Relaxed crystal structures

Y2SiO5 (C2/c), relaxed in r2SCAN+rVV10:
{"group": "C2/c", "cell": {"a": 14.407, "b": 6.693, "c": 10.372, "beta": 122.24}, "sites": [["Y", "8f", 0.0365, 0.2448, 0.4635], ["Y", "8f", 0.1405, 0.1284, 0.8332], ["Si", "8f", 0.1812, 0.4091, 0.3095], ["O", "8f", 0.0189, 0.0969, 0.8991], ["O", "8f", 0.0887, 0.5044, 0.1453], ["O", "8f", 0.1179, 0.2101, 0.3177], ["O", "8f", 0.2039, 0.1449, 0.674], ["O", "8f", 0.1998, 0.4361, 0.9424]]}
